Relaxed structures from a DFT study of Mg in place of Al at the 180° domain wall on (21-30) in wurtzite AlN

They can include metastable forms and reference structures, such as a clean host or a free molecule. Learned potentials proposed many of the starting structures, and made any amorphous part.

The defect with the wall at one place (Al107MgN108, charge -1), relaxed in r2SCAN+rVV10:
216
Lattice="10.0516 0 0 0 8.0474 0 -0.0002 2.8696 26.946" pbc="T T T"
N 2.691 0.238 0.371
Al 4.593 0.25 0.377
N 7.716 0.238 0.37
Al 9.618 0.25 0.377
N 0.177 1.942 0.703
Al 2.079 1.929 0.708
N 5.202 1.942 0.704
Al 7.105 1.929 0.707
N 2.685 5.418 1.373
Al 4.594 5.421 1.384
N 7.71 5.418 1.372
Al 9.619 5.421 1.382
N 0.189 7.133 1.672
Al 2.065 7.127 1.667
N 5.215 7.134 1.673
Al 7.091 7.127 1.667
N 2.698 2.539 2.339
Al 4.579 2.537 2.338
N 7.724 2.539 2.338
Al 9.605 2.538 2.336
N 0.186 4.254 2.667
Al 2.068 4.259 2.668
N 5.211 4.254 2.671
Al 7.093 4.259 2.668
N 2.691 7.709 3.328
Al 4.58 7.711 3.339
N 7.716 7.709 3.327
Al 9.606 7.712 3.337
N 0.179 1.386 3.659
Al 2.069 1.384 3.67
N 5.204 1.386 3.663
Al 7.095 1.384 3.669
N 2.692 4.831 4.326
Al 4.58 4.831 4.336
N 7.717 4.831 4.324
Al 9.606 4.832 4.33
N 0.178 6.557 4.651
Al 2.071 6.557 4.661
N 5.204 6.557 4.654
Al 7.096 6.557 4.66
N 2.692 1.958 5.321
Al 4.582 1.958 5.33
N 7.717 1.958 5.32
Al 9.609 1.958 5.326
N 0.18 3.682 5.64
Al 2.069 3.683 5.66
N 5.205 3.682 5.651
Al 7.095 3.682 5.658
N 2.692 7.131 6.313
Al 4.582 7.131 6.324
N 7.717 7.131 6.312
Al 9.609 7.131 6.321
N 0.18 0.807 6.64
N 5.205 0.807 6.647
Al 2.07 0.808 6.658
Al 7.097 0.807 6.656
N 2.695 4.256 7.307
Al 4.584 4.255 7.32
N 7.717 4.257 7.305
Al 9.607 4.257 7.306
N 0.181 5.977 7.631
N 5.206 5.98 7.64
Al 2.071 5.98 7.651
Al 7.096 5.98 7.65
N 2.694 1.383 8.308
Al 4.585 1.382 8.319
N 7.722 1.381 8.303
Al 9.615 1.382 8.314
N 0.18 3.111 8.606
Al 2.068 3.108 8.648
N 5.211 3.106 8.632
Al 7.102 3.107 8.646
Al 9.611 6.546 9.305
N 2.697 6.555 9.298
Al 4.587 6.554 9.312
N 7.72 6.552 9.298
N 0.182 8.26 9.613
Al 2.069 8.278 9.647
N 5.212 8.277 9.631
Al 7.103 8.278 9.643
N 2.708 3.689 10.287
Al 4.588 3.683 10.302
N 7.722 3.68 10.291
Al 9.623 3.671 10.295
N 0.183 5.405 10.623
Al 2.073 5.404 10.639
N 5.216 5.406 10.629
Al 7.108 5.402 10.641
N 2.708 8.844 11.296
Al 4.589 8.85 11.303
N 7.721 8.854 11.291
Al 9.623 8.864 11.287
N 0.233 2.497 11.508
Al 2.072 2.529 11.619
N 5.192 2.528 11.613
Al 7.088 2.533 11.632
N 2.707 5.982 12.284
Al 4.588 5.985 12.293
N 7.723 5.979 12.293
Al 9.624 5.985 12.304
N 0.178 7.719 12.617
Al 2.065 7.7 12.625
N 5.217 7.705 12.629
Al 7.109 7.703 12.625
N 2.701 3.107 13.288
Al 4.592 3.104 13.294
N 7.598 3.106 13.285
Mg 9.611 3.1 13.29
Al 2.068 4.835 13.628
N 5.195 4.839 13.623
Al 7.084 4.819 13.623
N 0.234 4.933 13.639
N 2.708 8.265 14.289
Al 4.576 8.277 14.296
N 7.727 8.273 14.292
Al 9.613 8.276 14.305
Al 2.072 1.936 14.587
N 5.173 1.937 14.604
Al 7.094 1.942 14.575
N 0.212 1.866 14.673
Al 9.623 5.427 15.249
N 2.703 5.43 15.271
Al 4.594 5.44 15.257
N 7.709 5.415 15.264
N 0.162 7.113 15.624
Al 2.061 7.113 15.583
N 5.211 7.128 15.599
Al 7.114 7.111 15.585
Al 0.288 2.531 16.349
Al 5.29 2.542 16.34
N 7.19 2.526 16.346
N 2.201 2.545 16.356
Al 2.796 4.233 16.67
N 4.7 4.241 16.676
Al 7.814 4.216 16.661
N 9.713 4.226 16.679
Al 0.269 7.723 17.35
N 2.181 7.72 17.347
Al 5.304 7.717 17.343
N 7.212 7.713 17.348
Al 2.805 9.426 17.631
Al 7.83 9.423 17.628
N 4.681 9.426 17.655
N 9.703 9.431 17.673
Al 0.288 4.833 18.293
N 2.171 4.841 18.314
Al 5.32 4.835 18.296
N 7.2 4.834 18.311
Al 2.8 6.56 18.627
N 4.684 6.551 18.646
Al 7.83 6.553 18.628
N 9.71 6.55 18.652
Al 0.289 10.009 19.31
N 2.179 10.008 19.311
Al 5.315 10.008 19.301
N 7.203 10.006 19.307
Al 2.8 3.684 19.627
N 4.691 3.685 19.636
Al 7.828 3.681 19.627
N 9.718 3.686 19.641
Al 0.289 7.129 20.298
N 2.179 7.13 20.304
Al 5.315 7.129 20.295
N 7.204 7.128 20.302
Al 2.8 8.855 20.624
N 4.692 8.854 20.633
Al 7.826 8.854 20.622
N 9.718 8.853 20.64
Al 0.289 4.257 21.289
N 2.179 4.258 21.296
Al 5.314 4.255 21.287
N 7.205 4.256 21.294
Al 2.802 5.981 21.62
N 4.692 5.979 21.627
Al 7.827 5.98 21.619
N 9.718 5.98 21.631
Al 0.287 9.428 22.29
N 2.18 9.429 22.294
Al 5.313 9.428 22.287
N 7.205 9.428 22.292
Al 2.803 3.107 22.611
N 4.692 3.107 22.62
Al 7.829 3.106 22.61
N 9.718 3.107 22.621
Al 0.289 6.554 23.281
N 2.179 6.552 23.286
Al 5.314 6.554 23.279
N 7.205 6.551 23.285
Al 2.803 8.274 23.609
N 4.693 8.276 23.619
Al 7.829 8.274 23.608
N 9.718 8.276 23.621
Al 0.29 3.679 24.279
N 2.172 3.684 24.275
Al 5.316 3.679 24.278
N 7.198 3.684 24.274
Al 2.804 5.401 24.611
N 4.685 5.399 24.608
Al 7.83 5.4 24.61
N 9.711 5.399 24.609
Al 0.292 8.859 25.281
N 2.168 8.852 25.274
Al 5.318 8.859 25.28
N 7.194 8.852 25.273
Al 2.79 10.565 25.563
N 4.699 10.567 25.573
Al 7.815 10.565 25.563
N 9.724 10.567 25.573
Al 0.278 6.01 26.24
N 2.181 5.996 26.244
Al 5.303 6.009 26.24
N 7.206 5.996 26.243
Al 2.79 7.688 26.57
N 4.692 7.7 26.576
Al 7.816 7.688 26.569
N 9.717 7.7 26.575

The defect with the wall at one place (Al107MgN108, charge -1), relaxed in r2SCAN+rVV10:
216
Lattice="10.0516 0 0 0 8.0474 0 -0.0002 2.8696 26.946" pbc="T T T"
N 2.69 0.238 0.371
Al 4.591 0.25 0.377
N 7.715 0.238 0.371
Al 9.617 0.25 0.377
N 0.175 1.942 0.703
Al 2.078 1.929 0.707
N 5.201 1.942 0.703
Al 7.104 1.929 0.707
N 2.684 5.419 1.373
Al 4.593 5.421 1.384
N 7.709 5.419 1.373
Al 9.618 5.422 1.383
N 0.189 7.134 1.672
Al 2.064 7.127 1.667
N 5.214 7.134 1.673
Al 7.09 7.127 1.667
N 2.697 2.539 2.338
Al 4.579 2.538 2.337
N 7.723 2.539 2.338
Al 9.604 2.538 2.336
N 0.185 4.254 2.668
Al 2.067 4.259 2.669
N 5.211 4.254 2.671
Al 7.093 4.259 2.668
N 2.691 7.709 3.328
Al 4.581 7.711 3.339
N 7.717 7.709 3.327
Al 9.607 7.712 3.337
N 0.179 1.387 3.659
Al 2.07 1.384 3.67
N 5.205 1.387 3.662
Al 7.096 1.384 3.669
N 2.692 4.832 4.326
Al 4.581 4.832 4.336
N 7.717 4.832 4.325
Al 9.607 4.833 4.331
N 0.179 6.557 4.651
Al 2.072 6.557 4.661
N 5.205 6.557 4.655
Al 7.097 6.557 4.661
N 2.693 1.958 5.321
Al 4.583 1.958 5.329
N 7.719 1.959 5.319
Al 9.61 1.959 5.326
N 0.181 3.682 5.641
Al 2.071 3.683 5.66
N 5.206 3.682 5.651
Al 7.096 3.683 5.659
N 2.694 7.131 6.314
Al 4.584 7.131 6.325
N 7.719 7.131 6.313
Al 9.611 7.132 6.322
N 0.182 0.807 6.64
N 5.207 0.808 6.646
Al 2.072 0.808 6.657
Al 7.099 0.808 6.656
N 2.697 4.256 7.308
Al 4.586 4.256 7.32
N 7.72 4.257 7.306
Al 9.61 4.258 7.307
N 0.183 5.978 7.632
N 5.209 5.98 7.64
Al 2.074 5.98 7.652
Al 7.099 5.98 7.651
N 2.697 1.383 8.307
Al 4.588 1.383 8.318
N 7.725 1.382 8.303
Al 9.618 1.383 8.313
N 0.183 3.112 8.608
Al 2.071 3.109 8.649
N 5.215 3.106 8.633
Al 7.106 3.107 8.648
Al 9.615 6.546 9.306
N 2.701 6.555 9.299
Al 4.591 6.553 9.313
N 7.724 6.552 9.299
N 0.186 8.261 9.611
Al 2.073 8.278 9.645
N 5.216 8.277 9.628
Al 7.107 8.279 9.642
N 2.712 3.69 10.289
Al 4.592 3.684 10.303
N 7.726 3.681 10.294
Al 9.627 3.672 10.298
N 0.187 5.407 10.626
Al 2.077 5.405 10.641
N 5.221 5.407 10.631
Al 7.113 5.403 10.644
N 2.713 8.844 11.291
Al 4.593 8.85 11.299
N 7.727 8.855 11.287
Al 9.627 8.864 11.283
N 0.238 2.496 11.509
Al 2.079 2.528 11.623
N 5.197 2.526 11.612
Al 7.094 2.533 11.637
N 2.711 5.985 12.287
Al 4.594 5.985 12.298
N 7.728 5.982 12.296
Al 9.631 5.986 12.31
N 0.185 7.725 12.615
Al 2.072 7.706 12.623
N 5.224 7.709 12.624
Al 7.116 7.71 12.624
N 2.703 3.1 13.292
Al 4.603 3.103 13.29
N 7.596 3.101 13.292
Mg 9.624 3.095 13.29
Al 2.075 4.834 13.622
N 5.193 4.842 13.629
Al 7.09 4.82 13.618
N 0.234 4.936 13.647
N 2.712 8.267 14.286
Al 4.586 8.269 14.289
N 7.733 8.28 14.289
Al 9.626 8.274 14.303
Al 2.072 1.944 14.631
N 5.198 1.938 14.631
Al 7.086 1.953 14.616
N 0.241 1.869 14.719
N 2.713 5.407 15.301
Al 4.58 5.411 15.293
N 7.73 5.401 15.288
Al 9.615 5.404 15.281
N 0.16 7.107 15.616
Al 2.065 7.114 15.574
N 5.208 7.116 15.589
Al 7.119 7.115 15.574
N 7.711 2.54 16.265
Al 9.625 2.54 16.257
N 2.707 2.558 16.268
Al 4.596 2.56 16.253
N 0.17 4.242 16.601
Al 2.072 4.24 16.577
Al 7.114 4.237 16.576
N 5.212 4.25 16.591
Al 0.269 7.727 17.339
N 2.173 7.715 17.339
Al 5.302 7.717 17.329
N 7.201 7.705 17.341
Al 2.788 9.403 17.663
N 4.692 9.407 17.675
Al 7.808 9.398 17.67
N 9.701 9.408 17.703
Al 0.268 4.842 18.337
N 2.177 4.844 18.341
Al 5.301 4.842 18.334
N 7.209 4.84 18.341
Al 7.829 6.548 18.623
Al 2.798 6.552 18.618
N 4.676 6.554 18.639
N 9.703 6.555 18.648
Al 0.285 10.009 19.305
N 2.168 10.011 19.311
Al 5.311 10.007 19.295
N 7.189 10.01 19.315
Al 2.797 3.685 19.621
N 4.679 3.678 19.637
Al 7.824 3.681 19.624
N 9.706 3.679 19.646
Al 0.285 7.135 20.296
N 2.175 7.133 20.297
Al 5.31 7.134 20.291
N 7.2 7.132 20.298
Al 2.796 8.855 20.625
N 4.686 8.856 20.635
Al 7.823 8.854 20.627
N 9.713 8.856 20.644
Al 0.285 4.256 21.293
N 2.175 4.255 21.295
Al 5.31 4.254 21.288
N 7.199 4.255 21.296
Al 2.796 5.981 21.614
N 4.688 5.979 21.622
Al 7.821 5.98 21.615
N 9.714 5.98 21.627
Al 0.283 9.429 22.292
N 2.176 9.43 22.294
Al 5.309 9.428 22.287
N 7.201 9.429 22.295
Al 2.799 3.108 22.611
N 4.688 3.107 22.62
Al 7.824 3.107 22.612
N 9.714 3.108 22.623
Al 0.285 6.554 23.278
N 2.176 6.551 23.283
Al 5.31 6.554 23.276
N 7.201 6.551 23.283
Al 2.8 8.274 23.608
N 4.689 8.276 23.619
Al 7.825 8.274 23.609
N 9.715 8.276 23.622
Al 0.287 3.68 24.28
N 2.169 3.684 24.276
Al 5.313 3.679 24.278
N 7.195 3.684 24.276
Al 2.801 5.401 24.608
N 4.682 5.399 24.606
Al 7.827 5.401 24.609
N 9.708 5.399 24.608
Al 0.29 8.859 25.282
N 2.166 8.852 25.274
Al 5.315 8.858 25.28
N 7.191 8.852 25.274
Al 2.787 10.565 25.563
N 4.696 10.567 25.573
Al 7.813 10.565 25.563
N 9.722 10.567 25.574
Al 0.276 6.01 26.239
N 2.179 5.997 26.242
Al 5.301 6.009 26.239
N 7.204 5.997 26.242
Al 2.789 7.689 26.57
N 4.69 7.7 26.575
Al 7.814 7.688 26.57
N 9.716 7.7 26.575
